Relaxed structures from a DFT study of an O vacancy holding one H in amorphous Ga-Zn oxide (Ga:Zn = 5:1)

They can include metastable forms and reference structures, such as a clean host or a free molecule. Learned potentials proposed many of the starting structures, and made any amorphous part.

A periodic cell (Ga60HO101Zn12, charge +1), relaxed in r2SCAN:
174
Lattice="12.7669 0 0 0 12.7669 0 0 0 12.7669" pbc="T T T"
O 5.436 11.539 0.043
O 10.825 3.974 0.17
O 7.685 0.438 0.285
O 0.793 5.302 0.257
Ga 3.841 7.013 0.305
O 0.517 2.287 0.408
O 12.219 9.123 0.393
Ga 5.931 9.823 0.382
Ga 11.876 0.982 0.667
Ga 7.107 2.196 0.684
Ga 1.286 8.978 0.722
Ga 1.347 11.804 0.698
O 2.719 0.322 0.848
O 10.591 6.549 0.911
O 5.915 4.066 1.044
O 4.723 8.562 1.041
O 7.634 9.778 1.115
O 2.831 3.163 1.234
O 8.067 6.145 1.323
Zn 8.504 11.776 1.397
Zn 4.492 12.607 1.356
Ga 1.754 1.682 1.734
O 3.053 6.054 1.687
Ga 11.499 8.06 1.708
Ga 4.522 3.15 1.892
O 1.739 10.368 1.935
Ga 11.193 3.611 1.969
O 0.631 7.669 2.005
O 0.532 0.176 2.131
O 5.351 1.501 2.082
Ga 1.08 5.901 2.061
O 11.051 1.794 2.187
Ga 6.685 5.341 2.274
O 10.084 9.228 2.307
O 7.959 2.212 2.403
O 12.737 4.317 2.627
Ga 9.642 6.186 2.618
Ga 8.194 8.884 2.676
O 10.049 11.98 2.68
O 9.808 4.373 2.914
Ga 4.907 8.226 2.861
O 5.333 6.446 2.972
O 4.399 11.428 3.021
O 7.212 12.138 2.994
Ga 6.778 1.105 3.283
O 11.249 6.968 3.322
O 6.35 9.179 3.376
Ga 2.824 10.534 3.383
Ga 3.611 5.652 3.471
Ga 10.383 0.752 3.617
O 1.542 2.078 3.644
O 4.267 3.901 3.581
O 8.433 7.231 3.614
Ga 6.038 10.957 3.709
O 7.006 4.313 3.791
O 1.698 5.557 3.826
O 3.421 8.804 3.802
Ga 10.288 10.485 3.757
Ga 0.846 0.336 3.92
Ga 8.621 3.334 3.921
Ga 0.734 3.726 4.266
O 8.638 9.696 4.43
O 11.944 0.425 4.645
O 1.842 11.679 4.598
O 9.17 1.643 4.708
O 11.761 9.743 4.718
Ga 11.725 7.882 4.791
O 6.234 1.756 4.922
Ga 5.541 3.541 4.887
O 11.941 3.114 5.255
O 3.612 6.335 5.253
Ga 8.597 7.995 5.364
O 6.486 11.153 5.49
O 10.043 11.537 5.463
O 9.115 4.179 5.603
Zn 3.604 8.379 5.723
Ga 1.758 6.112 5.766
O 1.561 4.269 5.93
O 0.062 6.964 5.968
O 10.3 7.564 6.014
Ga 8.334 11.022 6.003
O 3.694 10.323 6.131
Ga 12.112 1.415 6.223
O 4.13 2.557 6.234
O 7.323 7.083 6.319
Ga 11.64 10.881 6.329
Ga 10.666 3.771 6.409
O 6.064 4.425 6.401
Ga 2.098 11.172 6.399
Zn 7.85 5.22 6.543
Zn 5.046 5.992 6.586
Zn 8.615 1.386 6.689
Ga 5.564 1.511 6.711
O 1.129 1.621 6.772
O 0.704 10.024 6.846
Ga 5.239 11.001 6.81
Ga 2.447 2.933 6.861
O 8.247 9.357 6.964
O 4.883 7.926 7.109
O 2.291 7.504 7.232
O 12.206 12.48 7.188
O 10.582 2.031 7.332
Ga 11.308 6.793 7.357
O 8.161 12.319 7.377
O 5.068 12.694 7.496
Ga 6.613 8.364 7.576
O 7.015 2.093 7.656
O 11.138 5.007 7.684
O 2.469 12.342 7.747
Ga 0.889 8.535 7.941
O 10.895 10.194 7.912
O 5.997 10.095 8.216
Ga 0.877 0.307 8.3
O 2.513 3.654 8.542
O 8.097 4.902 8.485
O 4.636 5.736 8.497
Ga 9.335 9.376 8.46
Zn 6.55 3.731 8.59
Ga 3.668 7.337 8.625
O 12.253 7.591 8.682
O 9.715 7.578 8.912
Ga 3.945 12.562 9.001
Ga 7.568 11.965 9.085
Ga 10.986 1.588 9.195
O 6.98 7.6 9.222
O 0.056 1.637 9.301
Ga 11.579 11.134 9.392
Ga 8.338 6.376 9.471
Zn 11.202 4.583 9.553
Ga 3.6 4.7 9.626
O 1.646 8.862 9.63
O 0.579 11.62 9.559
O 8.487 10.432 9.677
Zn 1.188 3.102 9.787
O 3.532 10.964 9.834
O 10.557 12.649 9.792
O 3.446 1.259 9.854
O 2.573 6.271 9.887
O 10.16 2.993 10.045
O 4.468 8.353 9.969
Ga 5.19 10.098 9.967
O 5.871 11.919 10.037
O 5.305 3.785 10.202
Ga 10.973 7.904 10.426
Ga 1.826 10.544 10.399
O 7.95 0.41 10.458
O 11.371 9.725 10.543
O 0.005 4.298 10.695
Ga 1.497 7.381 10.811
Ga 5.949 7.488 10.785
O 10.69 6.022 10.935
Ga 4.317 2.343 10.976
O 2.845 3.572 11.216
O 7.729 6.105 11.236
H 12.75 7.253 11.232
O 6.378 9.279 11.399
Ga 9.464 12.761 11.393
Zn 8.454 9.762 11.574
Ga 6.416 0.024 11.692
O 9.499 8.191 11.681
Ga 9.696 2.962 11.841
Zn 6.427 4.628 11.813
O 5.125 6.31 11.952
O 5.526 1.632 12.131
Ga 11.943 5.219 12.108
O 7.953 3.313 12.221
O 1.739 10.46 12.195
O 10.38 1.308 12.292
O 2.346 7.841 12.395
Zn 11.337 10.579 12.396
O 9.491 11.234 12.392
Ga 9.073 6.607 12.501
Ga 1.635 3.699 12.608
O 12.427 12.186 12.659

A periodic cell (Ga60HO101Zn12, charge +1), relaxed in HSE06:
174
Lattice="12.7669 0 0 0 12.7669 0 0 0 12.7669" pbc="T T T"
O 5.451 11.54 0.048
O 10.843 3.99 0.154
O 0.809 5.275 0.246
O 7.696 0.43 0.273
Ga 3.846 7.026 0.317
O 0.538 2.279 0.399
O 12.209 9.131 0.42
Ga 5.937 9.824 0.385
Ga 11.884 0.996 0.654
Ga 7.124 2.181 0.678
Ga 1.272 8.972 0.725
Ga 1.34 11.798 0.704
O 2.716 0.304 0.862
O 10.543 6.569 0.945
O 5.91 4.077 1.041
O 4.736 8.565 1.054
O 7.63 9.772 1.129
O 2.846 3.14 1.236
O 8.037 6.162 1.351
Zn 8.5 11.767 1.402
Zn 4.494 12.599 1.361
Ga 1.758 1.669 1.734
O 3.056 6.052 1.681
Ga 11.482 8.059 1.716
Ga 4.535 3.146 1.887
O 1.74 10.36 1.933
Ga 11.189 3.627 1.957
Ga 1.082 5.89 2.05
O 0.617 7.648 1.986
O 0.531 0.174 2.132
O 5.36 1.501 2.07
O 11.055 1.807 2.17
Ga 6.668 5.338 2.279
O 10.079 9.236 2.335
O 7.954 2.21 2.398
O 12.732 4.317 2.622
Ga 9.631 6.194 2.636
Ga 8.195 8.889 2.696
O 10.036 11.986 2.7
O 9.804 4.378 2.906
Ga 4.914 8.231 2.871
O 5.323 6.45 2.976
O 4.399 11.424 3.028
O 7.196 12.141 2.994
Ga 6.776 1.107 3.277
O 11.242 6.979 3.331
O 6.35 9.186 3.384
Ga 2.824 10.534 3.378
Ga 3.609 5.647 3.463
Ga 10.388 0.769 3.602
O 1.538 2.07 3.636
O 4.281 3.905 3.569
O 8.44 7.243 3.636
Ga 6.036 10.96 3.717
O 7.006 4.302 3.781
O 1.703 5.535 3.809
O 3.43 8.814 3.804
Ga 10.279 10.496 3.776
Ga 0.84 0.331 3.916
Ga 8.624 3.338 3.916
Ga 0.734 3.717 4.254
O 8.636 9.695 4.451
O 11.941 0.441 4.635
O 1.842 11.678 4.593
O 9.175 1.653 4.696
O 11.758 9.753 4.728
Ga 11.72 7.9 4.786
O 6.221 1.75 4.912
Ga 5.547 3.535 4.878
O 3.595 6.339 5.241
O 11.948 3.115 5.256
Ga 8.61 7.997 5.384
O 6.484 11.154 5.495
O 10.036 11.526 5.481
O 9.118 4.18 5.599
Ga 1.759 6.1 5.742
Zn 3.597 8.385 5.729
O 1.565 4.264 5.915
O 0.069 6.949 5.93
O 10.318 7.577 6.027
Ga 8.328 11.015 6.018
O 3.692 10.329 6.14
Ga 12.117 1.418 6.217
O 4.125 2.554 6.228
O 7.347 7.086 6.345
Ga 11.631 10.878 6.343
Ga 10.664 3.762 6.399
O 6.058 4.43 6.377
Ga 2.094 11.17 6.392
Zn 7.846 5.211 6.554
Zn 5.031 5.984 6.576
Zn 8.617 1.379 6.686
Ga 5.554 1.51 6.702
O 1.129 1.62 6.771
O 0.704 10.027 6.847
Ga 5.239 11.002 6.812
Ga 2.444 2.93 6.853
O 8.241 9.357 6.98
O 4.888 7.916 7.098
O 2.284 7.513 7.229
O 12.209 12.481 7.165
O 10.589 2.03 7.33
Ga 11.377 6.769 7.309
O 8.148 12.318 7.382
O 5.05 12.695 7.488
O 7.005 2.093 7.639
Ga 6.609 8.351 7.589
O 11.149 5.002 7.66
O 2.452 12.334 7.747
O 10.887 10.212 7.929
Ga 0.895 8.55 7.953
O 5.981 10.084 8.211
Ga 0.859 0.289 8.291
O 2.519 3.645 8.535
O 8.094 4.911 8.498
O 4.615 5.734 8.48
Ga 9.338 9.373 8.464
Zn 6.576 3.713 8.61
Ga 3.661 7.333 8.607
O 12.245 7.608 8.649
O 9.687 7.596 8.955
Ga 3.926 12.57 8.988
Ga 7.578 11.966 9.094
Ga 10.989 1.587 9.198
O 6.948 7.576 9.239
O 0.056 1.619 9.292
Ga 11.565 11.129 9.416
Zn 11.208 4.594 9.534
Ga 8.326 6.379 9.494
Ga 3.595 4.699 9.613
O 1.643 8.873 9.637
O 0.566 11.609 9.557
O 8.483 10.429 9.675
Zn 1.21 3.064 9.786
O 10.557 12.654 9.805
O 3.467 1.265 9.852
O 2.586 6.276 9.891
O 4.443 8.375 9.942
O 3.529 10.989 9.852
O 10.172 2.997 10.041
Ga 5.182 10.115 9.959
O 5.883 11.916 10.033
O 5.307 3.796 10.2
Ga 10.941 7.902 10.438
Ga 1.823 10.553 10.405
O 7.952 0.411 10.459
O 11.361 9.713 10.556
O 0.018 4.272 10.658
Ga 1.52 7.392 10.815
Ga 5.896 7.517 10.774
O 10.75 6.038 10.927
Ga 4.336 2.35 10.967
O 2.855 3.563 11.213
H 0.014 7.237 11.239
O 7.774 6.064 11.256
Ga 9.456 0.006 11.407
O 6.352 9.286 11.395
Zn 8.458 9.762 11.565
Ga 6.416 0.022 11.688
O 9.483 8.184 11.702
Ga 9.707 2.975 11.835
Zn 6.442 4.635 11.822
O 5.13 6.338 11.954
O 5.541 1.635 12.119
Ga 11.987 5.189 12.06
O 7.967 3.302 12.23
O 1.718 10.459 12.195
O 10.387 1.321 12.284
O 2.357 7.853 12.405
Zn 11.335 10.583 12.409
O 9.488 11.238 12.388
Ga 9.046 6.62 12.542
Ga 1.669 3.684 12.618
O 12.425 12.192 12.669

A periodic cell (Ga60O102Zn12), relaxed in r2SCAN:
174
Lattice="12.7669 0 0 0 12.7669 0 0 0 12.7669" pbc="T T T"
O 5.443 11.533 0.065
O 10.931 3.996 0.161
O 0.81 5.244 0.215
O 7.693 0.458 0.28
Ga 3.746 7.022 0.261
O 0.553 2.267 0.409
Ga 5.915 9.802 0.373
Ga 11.849 1.065 0.599
O 12.186 9.294 0.551
Ga 7.16 2.228 0.658
Ga 1.242 8.987 0.729
Ga 1.333 11.809 0.728
O 2.728 0.309 0.84
O 10.568 6.552 0.911
O 4.679 8.552 1.021
O 5.905 4.031 1.066
O 7.62 9.756 1.105
O 2.847 3.135 1.28
O 8.068 6.076 1.34
Zn 8.493 11.779 1.41
Zn 4.484 12.582 1.384
O 3.04 6.062 1.685
Ga 11.462 8.06 1.69
Ga 1.76 1.647 1.755
Ga 4.533 3.107 1.938
O 1.769 10.353 1.947
Ga 11.218 3.633 1.952
Ga 1.081 5.874 2.019
O 0.594 7.631 1.956
O 0.57 0.148 2.175
O 5.297 1.452 2.167
O 11.082 1.806 2.179
Ga 6.676 5.315 2.288
O 10.047 9.231 2.328
O 7.942 2.209 2.402
O 12.762 4.311 2.63
Ga 9.635 6.173 2.609
Ga 8.185 8.873 2.684
O 10.046 11.979 2.696
Ga 4.893 8.213 2.837
O 9.828 4.36 2.928
O 5.332 6.437 2.964
O 4.411 11.405 3.045
O 7.213 12.129 3.001
Ga 6.769 1.097 3.293
O 11.231 6.975 3.312
O 6.342 9.164 3.358
Ga 2.834 10.517 3.402
Ga 3.619 5.643 3.464
Ga 10.416 0.759 3.603
O 4.285 3.897 3.611
O 8.428 7.216 3.614
O 1.561 2.071 3.663
Ga 6.051 10.939 3.725
O 7.008 4.296 3.8
O 1.717 5.544 3.811
O 3.433 8.789 3.823
Ga 10.281 10.481 3.775
Ga 8.626 3.328 3.925
Ga 0.873 0.329 3.954
Ga 0.761 3.724 4.265
O 8.634 9.677 4.458
O 1.88 11.679 4.622
O 11.958 0.411 4.656
O 9.194 1.64 4.696
O 11.771 9.746 4.723
Ga 11.735 7.887 4.767
Ga 5.568 3.541 4.918
O 6.264 1.751 4.953
O 11.963 3.105 5.242
O 3.636 6.322 5.256
Ga 8.626 7.964 5.371
O 6.508 11.121 5.504
O 10.052 11.52 5.487
O 9.09 4.165 5.616
Ga 1.789 6.104 5.735
Zn 3.654 8.369 5.746
O 1.586 4.264 5.935
O 0.093 6.922 5.888
O 10.336 7.556 6.016
Ga 8.354 10.983 6.04
Ga 12.121 1.407 6.23
O 3.721 10.313 6.165
O 4.147 2.551 6.267
O 7.358 7.055 6.323
Ga 10.665 3.757 6.365
O 6.093 4.417 6.433
Ga 11.653 10.88 6.354
Ga 2.14 11.193 6.421
Zn 5.059 5.967 6.616
Zn 8.624 1.363 6.693
Ga 5.583 1.508 6.745
Zn 7.882 5.21 6.652
O 1.145 1.61 6.761
O 0.73 10.061 6.842
Ga 5.275 10.978 6.835
Ga 2.458 2.925 6.88
O 8.29 9.324 7.002
O 4.927 7.891 7.13
O 2.321 7.542 7.22
O 12.209 12.49 7.219
O 10.58 2.02 7.3
Ga 11.417 6.763 7.301
O 8.16 12.297 7.397
O 5.094 12.677 7.51
O 11.115 5.001 7.634
Ga 6.664 8.307 7.617
O 7.04 2.087 7.684
O 2.496 12.362 7.769
Ga 0.931 8.581 7.935
O 10.904 10.217 7.946
O 6.03 10.067 8.236
Ga 0.902 0.331 8.321
O 4.578 5.701 8.512
Ga 9.368 9.342 8.509
O 2.482 3.619 8.574
O 8.128 4.913 8.589
Ga 3.646 7.307 8.642
O 12.31 7.625 8.582
Zn 6.619 3.697 8.685
Ga 3.987 12.521 9.038
O 9.806 7.601 9.059
Ga 7.56 11.919 9.105
Ga 10.971 1.567 9.172
O 7.068 7.562 9.239
O 0.038 1.667 9.282
Ga 11.576 11.189 9.408
Zn 10.881 4.558 9.486
O 0.59 11.648 9.575
Zn 1.016 3.274 9.718
Ga 3.557 4.688 9.669
Ga 8.459 6.335 9.681
O 1.569 8.857 9.685
O 8.492 10.407 9.711
O 3.521 10.901 9.816
O 10.526 12.665 9.822
O 3.473 1.21 9.89
O 2.474 6.25 9.864
O 10.017 2.886 9.974
O 4.485 8.3 9.961
Ga 5.191 10.043 9.972
O 5.839 11.889 10.048
O 5.292 3.762 10.22
Ga 1.812 10.542 10.423
O 7.898 0.394 10.461
O 12.52 4.385 10.535
Ga 10.986 8.044 10.556
O 11.354 9.846 10.615
Ga 1.358 7.331 10.795
Ga 5.973 7.422 10.796
Ga 4.3 2.329 10.997
O 9.975 5.57 11
O 2.833 3.572 11.23
O 7.464 6.225 11.335
O 12.361 7.081 11.323
Ga 9.414 0.074 11.429
O 6.356 9.255 11.4
Zn 8.465 9.745 11.617
Ga 6.392 0.02 11.705
O 9.486 8.143 11.738
Ga 9.719 3.132 11.792
Zn 6.318 4.639 11.851
O 4.945 6.264 11.894
Ga 11.915 5.357 12.017
O 5.522 1.637 12.165
O 7.956 3.385 12.22
O 1.715 10.476 12.216
O 10.343 1.411 12.279
O 2.231 7.827 12.365
O 9.455 11.284 12.409
Ga 9.03 6.494 12.485
Zn 11.311 10.684 12.451
Ga 1.68 3.678 12.661
O 12.434 12.26 12.663

A periodic cell (Ga60HO101Zn12, net moment 1 μB), relaxed in r2SCAN:
174
Lattice="12.7669 0 0 0 12.7669 0 0 0 12.7669" pbc="T T T"
O 5.438 11.533 0.007
O 12.216 12.13 0.136
O 0.699 5.244 0.219
Ga 3.731 7.037 0.173
O 12.011 9.114 0.219
O 7.55 0.51 0.327
O 10.933 3.801 0.253
O 0.515 2.2 0.372
Ga 5.897 9.816 0.364
Ga 1.229 8.965 0.529
Ga 11.766 1.089 0.578
Ga 7.114 2.282 0.648
O 2.682 0.271 0.688
Ga 1.268 11.786 0.671
Zn 10.948 10.781 0.776
O 10.607 6.47 0.906
O 5.881 3.959 1.026
O 4.65 8.579 0.976
O 2.789 3.119 1.234
O 7.578 9.785 1.181
O 8.093 5.977 1.327
Zn 4.427 12.551 1.303
Zn 8.3 11.831 1.399
O 3.018 6.054 1.575
Ga 1.753 1.598 1.701
Ga 11.491 7.97 1.719
O 0.583 7.664 1.818
O 1.669 10.291 1.843
Ga 4.476 3.063 1.89
Ga 11.219 3.569 2.047
Ga 1.087 5.885 1.981
O 0.672 0.106 2.209
O 5.186 1.399 2.168
O 11.092 1.744 2.228
Ga 6.663 5.248 2.236
O 10.198 9.334 2.189
O 7.88 2.216 2.402
Ga 9.649 6.12 2.608
O 10.072 11.931 2.621
O 12.754 4.321 2.651
Ga 8.15 8.881 2.702
O 5.343 6.432 2.806
Ga 4.88 8.213 2.782
O 4.388 11.324 2.948
O 9.829 4.329 2.982
O 7.169 12.119 3.027
Ga 6.691 1.089 3.252
Ga 3.654 5.642 3.347
O 11.248 6.984 3.333
Ga 2.773 10.475 3.299
O 6.316 9.12 3.418
O 4.288 3.893 3.542
Ga 10.426 0.691 3.634
O 1.585 2.087 3.636
O 8.501 7.245 3.567
O 1.772 5.56 3.725
O 3.394 8.762 3.744
Ga 6.008 10.911 3.74
O 7.003 4.312 3.791
Ga 10.293 10.48 3.799
Ga 8.592 3.277 3.929
Ga 0.933 0.35 3.977
Ga 0.794 3.728 4.249
O 8.689 9.646 4.406
O 1.917 11.654 4.571
O 11.997 0.388 4.655
O 9.183 1.585 4.674
O 11.761 9.746 4.698
Ga 11.837 7.873 4.804
O 6.242 1.756 4.913
Ga 5.531 3.543 4.891
O 3.774 6.323 5.124
O 11.991 3.113 5.251
Ga 8.732 7.968 5.378
O 10.058 11.553 5.443
O 6.566 11.079 5.501
O 9.081 4.063 5.625
Ga 1.93 6.151 5.632
O 0.495 7.308 5.732
Zn 3.729 8.384 5.665
O 1.63 4.316 5.868
O 10.426 7.456 5.984
O 3.77 10.317 6.097
Ga 8.409 10.987 6.114
Ga 12.149 1.411 6.221
O 4.153 2.585 6.226
O 7.456 7.052 6.308
Ga 11.713 10.904 6.314
Ga 10.683 3.755 6.374
O 6.116 4.421 6.383
Ga 2.173 11.16 6.373
Zn 5.214 6.075 6.488
Zn 7.921 5.187 6.6
Zn 8.613 1.403 6.687
Ga 5.568 1.497 6.697
O 1.191 1.604 6.716
Ga 2.457 2.957 6.834
O 0.743 10.069 6.756
Ga 5.303 10.97 6.81
O 5.07 7.982 7.037
O 8.439 9.325 7.041
O 2.527 7.493 7.13
O 12.238 12.513 7.214
O 10.598 2.003 7.284
O 8.181 12.332 7.406
O 5.061 12.674 7.443
Ga 11.021 6.838 7.637
Ga 0.947 8.404 7.589
Ga 6.797 8.397 7.583
O 6.999 2.09 7.653
O 11.027 4.995 7.661
O 2.487 12.29 7.764
O 10.946 10.242 7.867
O 6.092 10.132 8.232
Ga 0.934 0.331 8.315
O 4.747 5.713 8.393
O 2.458 3.683 8.507
Zn 6.458 3.766 8.513
O 8.071 4.848 8.54
Ga 3.801 7.344 8.547
O 12.476 7.434 8.452
Ga 9.573 9.311 8.725
O 9.709 7.421 8.859
Ga 3.995 12.525 9.004
Ga 11.009 1.526 9.137
Ga 7.555 11.911 9.09
O 7.048 7.614 9.218
O 0.077 1.694 9.258
O 1.671 8.872 9.388
Ga 11.625 11.119 9.394
Zn 10.9 4.511 9.501
Ga 3.627 4.715 9.496
Ga 8.339 6.316 9.539
O 0.586 11.648 9.603
O 3.404 1.248 9.746
O 8.427 10.378 9.698
Zn 1.049 3.308 9.756
O 2.682 6.281 9.774
O 10.588 12.614 9.802
O 4.533 8.342 9.925
O 3.562 10.941 9.873
O 10.063 2.828 9.964
Ga 5.229 10.082 9.961
O 5.826 11.961 10
O 5.194 3.758 10.166
O 10.943 9.664 10.287
Ga 1.84 10.465 10.293
O 7.944 0.324 10.498
Ga 1.401 7.344 10.505
O 12.53 4.484 10.561
Ga 5.983 7.449 10.784
Ga 4.171 2.322 10.946
O 2.681 3.519 11.177
O 9.957 5.285 11.198
O 7.473 6.182 11.237
H 11.913 6.954 11.34
O 6.379 9.269 11.407
Ga 9.507 12.735 11.372
Ga 11.154 8.344 11.479
Zn 8.428 9.751 11.572
Ga 6.372 0.071 11.669
Zn 6.276 4.602 11.748
Ga 9.673 3.139 11.761
O 5.009 6.281 11.895
O 9.362 8.101 11.902
O 5.419 1.648 12.092
Ga 11.76 5.23 12.112
O 1.56 10.458 12.097
O 7.901 3.382 12.171
O 2.245 7.832 12.209
O 10.271 1.37 12.268
Ga 8.967 6.364 12.459
O 9.371 11.256 12.47
Ga 1.589 3.673 12.637

A periodic cell (Ga60HO101Zn12, net moment 1 μB), relaxed in HSE06:
174
Lattice="12.7669 0 0 0 12.7669 0 0 0 12.7669" pbc="T T T"
O 5.451 11.534 0.013
O 0.707 5.225 0.233
Ga 3.75 7.051 0.186
O 12.01 9.107 0.22
O 12.219 12.14 0.158
O 7.551 0.515 0.318
O 10.947 3.793 0.263
O 0.522 2.193 0.381
Ga 5.911 9.819 0.362
Ga 1.229 8.964 0.528
Ga 11.763 1.101 0.571
Ga 7.122 2.284 0.643
O 2.679 0.263 0.697
Ga 1.268 11.783 0.675
Zn 10.95 10.781 0.774
O 10.6 6.476 0.917
O 5.883 3.96 1.025
O 4.676 8.583 0.986
O 2.794 3.106 1.242
O 7.587 9.789 1.179
O 8.092 5.967 1.319
Zn 4.427 12.547 1.306
Zn 8.298 11.84 1.401
O 3.028 6.065 1.577
Ga 1.753 1.587 1.707
Ga 11.489 7.97 1.721
O 0.578 7.659 1.808
O 1.683 10.286 1.838
Ga 4.481 3.065 1.886
Ga 1.094 5.888 1.981
Ga 11.222 3.57 2.055
O 0.688 0.095 2.22
O 5.189 1.405 2.158
O 11.094 1.746 2.225
Ga 6.665 5.247 2.233
O 10.207 9.344 2.196
O 7.873 2.22 2.399
Ga 9.65 6.122 2.6
O 10.065 11.933 2.64
O 12.748 4.323 2.667
Ga 8.165 8.893 2.699
O 5.348 6.434 2.807
Ga 4.897 8.215 2.788
O 9.83 4.333 2.979
O 4.388 11.332 2.962
O 7.158 12.129 3.026
Ga 6.686 1.096 3.245
Ga 3.657 5.644 3.343
O 11.243 6.998 3.336
Ga 2.777 10.478 3.299
O 6.327 9.135 3.404
O 4.302 3.901 3.532
O 8.507 7.254 3.55
Ga 10.427 0.698 3.631
O 1.578 2.078 3.639
O 1.78 5.55 3.713
O 3.415 8.776 3.744
Ga 6.011 10.916 3.74
O 7.008 4.305 3.783
Ga 10.293 10.484 3.811
Ga 8.598 3.28 3.925
Ga 0.929 0.343 3.982
Ga 0.79 3.717 4.25
O 8.695 9.64 4.407
O 1.914 11.649 4.574
O 11.994 0.403 4.652
O 9.182 1.59 4.666
O 11.754 9.746 4.713
Ga 11.839 7.875 4.807
O 6.221 1.752 4.903
Ga 5.536 3.539 4.88
O 3.758 6.332 5.115
O 11.994 3.117 5.271
Ga 8.735 7.964 5.364
O 6.565 11.073 5.5
O 10.053 11.54 5.458
O 9.087 4.061 5.622
Ga 1.923 6.147 5.614
O 0.504 7.306 5.715
Zn 3.719 8.39 5.672
O 1.634 4.315 5.856
O 10.425 7.459 5.98
O 3.765 10.322 6.106
Ga 8.406 10.982 6.126
Ga 12.15 1.413 6.223
O 4.142 2.587 6.225
O 7.467 7.059 6.302
Ga 11.705 10.894 6.328
Ga 10.68 3.752 6.383
O 6.102 4.429 6.362
Ga 2.166 11.155 6.376
Zn 5.188 6.074 6.481
Zn 7.906 5.183 6.581
Zn 8.607 1.397 6.69
Ga 5.547 1.494 6.686
O 1.186 1.605 6.722
Ga 2.448 2.958 6.833
O 0.742 10.063 6.761
Ga 5.301 10.974 6.806
O 5.072 7.982 7.028
O 8.434 9.326 7.045
O 2.525 7.495 7.134
O 12.242 12.509 7.198
O 10.6 2 7.29
O 8.165 12.326 7.412
O 5.043 12.674 7.433
O 6.979 2.09 7.631
Ga 11.01 6.838 7.63
Ga 0.952 8.404 7.601
Ga 6.793 8.398 7.572
O 11.014 4.998 7.665
O 2.473 12.283 7.767
O 10.934 10.254 7.883
O 6.083 10.132 8.224
Ga 0.919 0.315 8.312
O 4.728 5.717 8.376
O 12.459 7.447 8.43
O 2.453 3.683 8.505
Zn 6.457 3.756 8.51
O 8.052 4.855 8.527
Ga 3.797 7.347 8.548
Ga 9.569 9.305 8.724
O 9.697 7.416 8.852
Ga 3.985 12.522 8.998
Ga 11.01 1.524 9.143
Ga 7.553 11.898 9.096
O 7.034 7.617 9.207
O 0.075 1.679 9.257
O 1.681 8.871 9.389
Ga 11.611 11.113 9.416
Zn 10.92 4.514 9.51
Ga 3.62 4.72 9.477
Ga 8.316 6.323 9.514
O 0.574 11.631 9.599
O 3.425 1.25 9.736
O 8.427 10.369 9.698
Zn 1.058 3.285 9.77
O 2.697 6.286 9.79
O 10.59 12.617 9.816
O 4.541 8.346 9.914
O 3.56 10.947 9.88
O 10.077 2.831 9.967
Ga 5.226 10.085 9.952
O 5.827 11.954 9.998
O 5.18 3.772 10.162
O 10.938 9.648 10.289
Ga 1.838 10.462 10.293
O 7.939 0.31 10.499
Ga 1.41 7.346 10.525
O 12.543 4.479 10.569
Ga 5.987 7.463 10.784
Ga 4.173 2.327 10.936
O 2.671 3.495 11.185
O 9.967 5.261 11.223
O 7.484 6.187 11.22
H 11.903 6.931 11.346
O 6.375 9.275 11.405
Ga 9.498 12.748 11.38
Ga 11.158 8.331 11.483
Zn 8.445 9.75 11.573
Ga 6.368 0.074 11.665
Zn 6.283 4.613 11.747
Ga 9.679 3.158 11.76
O 5.031 6.306 11.909
O 9.367 8.095 11.907
O 5.425 1.653 12.073
Ga 11.774 5.212 12.117
O 1.544 10.46 12.095
O 7.906 3.383 12.171
O 2.273 7.849 12.225
O 10.273 1.381 12.263
Ga 8.973 6.359 12.454
O 9.377 11.266 12.469
Ga 1.599 3.661 12.651
